Relaxed structures: Fm-3m VN(100) on I4/mcm CuAl2(101)

8 cells of VN(100) on 3 of CuAl2(101), with [01-1] along [010]; the film is strained by +3.3% and −0.8% in the plane and −0.5% along its normal. The learned potential PET-MAD placed the film on the substrate, for up to three pairs of terminations. DFT then relaxed up to 6 Å on each side of the interface, with the rest of the substrate held and the rest of the film rigid, and the same atoms of each slab alone.

The strained slab of Fm-3m VN(100) alone (48 N and 48 V atoms), relaxed in r2SCAN+rVV10:
96
Lattice="-3.6867 4.721 0 -7.2248 -9.442 0 0 0 24" pbc="T T F"
N -7.687 -6.87 6.839
N -5.354 -5.164 6.758
N -7.302 -2.81 6.824
N -2.842 0.882 6.803
N -4.618 3.215 6.848
N -3.198 -3.269 6.933
N -5.073 -0.974 6.945
N -9.538 -4.517 6.958
V -5.752 -7.105 7.077
V -7.316 -4.773 7.091
V -5.242 -3.183 7.108
V -2.961 -1.091 7.106
V -7.043 -0.878 7.089
V -0.836 0.45 7.123
V -4.942 1.306 7.118
V -2.393 2.802 7.081
V -5.446 -5.163 8.879
V -9.48 -4.631 8.902
V -7.231 -2.598 8.905
V -2.675 0.929 8.923
V -4.816 3.065 8.921
N -5.697 -7.188 8.96
V -7.841 -6.871 8.951
N -7.483 -4.781 8.995
N -5.208 -3.067 9.001
V -3.062 -3.127 8.98
N -3.084 -1.111 8.991
V -5.192 -1.016 8.978
N -7.14 -0.558 8.991
N -0.677 0.47 9.004
N -4.781 1.048 9.027
N -2.652 2.9 9.01
N -7.773 -6.797 11.009
N -5.377 -5.211 10.979
N -9.51 -4.492 11.004
N -3.226 -3.291 11.018
N -7.345 -2.674 10.986
V -2.954 -1.203 11.042
N -4.991 -1.076 11.024
V -0.637 0.584 11.045
N -2.775 0.864 11.026
N -4.651 3.184 11.002
V -5.775 -7.257 11.099
V -7.286 -4.682 11.108
V -5.401 -3.228 11.086
V -6.94 -0.611 11.09
V -4.925 0.946 11.08
V -2.694 3.051 11.117
N -5.687 -7.136 13.043
V -7.742 -6.841 13.043
V -5.475 -5.071 13.043
N -7.53 -4.776 13.043
V -9.586 -4.481 13.043
V -3.208 -3.3 13.043
N -5.263 -3.005 13.043
V -7.318 -2.71 13.043
N -2.996 -1.235 13.043
V -5.051 -0.94 13.043
N -7.107 -0.645 13.043
N -0.729 0.535 13.043
V -2.784 0.83 13.043
N -4.84 1.125 13.043
N -2.573 2.896 13.043
V -4.628 3.191 13.043
N -7.735 -6.843 15.068
N -5.468 -5.073 15.068
N -9.579 -4.482 15.068
N -3.201 -3.302 15.068
N -7.312 -2.712 15.068
N -5.045 -0.942 15.068
N -2.777 0.829 15.068
N -4.621 3.189 15.068
V -5.681 -7.139 15.16
V -7.525 -4.779 15.16
V -5.258 -3.009 15.16
V -2.991 -1.238 15.16
V -7.101 -0.648 15.16
V -0.724 0.532 15.16
V -4.834 1.122 15.16
V -2.567 2.893 15.16
V -7.739 -6.839 16.959
V -5.472 -5.069 16.959
V -9.582 -4.479 16.959
V -3.205 -3.299 16.959
V -7.315 -2.708 16.959
V -5.048 -0.938 16.959
V -2.781 0.832 16.959
V -4.625 3.193 16.959
N -5.679 -7.133 17.191
N -7.523 -4.772 17.191
N -5.256 -3.002 17.191
N -2.989 -1.232 17.191
N -7.099 -0.642 17.191
N -0.722 0.539 17.191
N -4.832 1.129 17.191
N -2.565 2.899 17.191
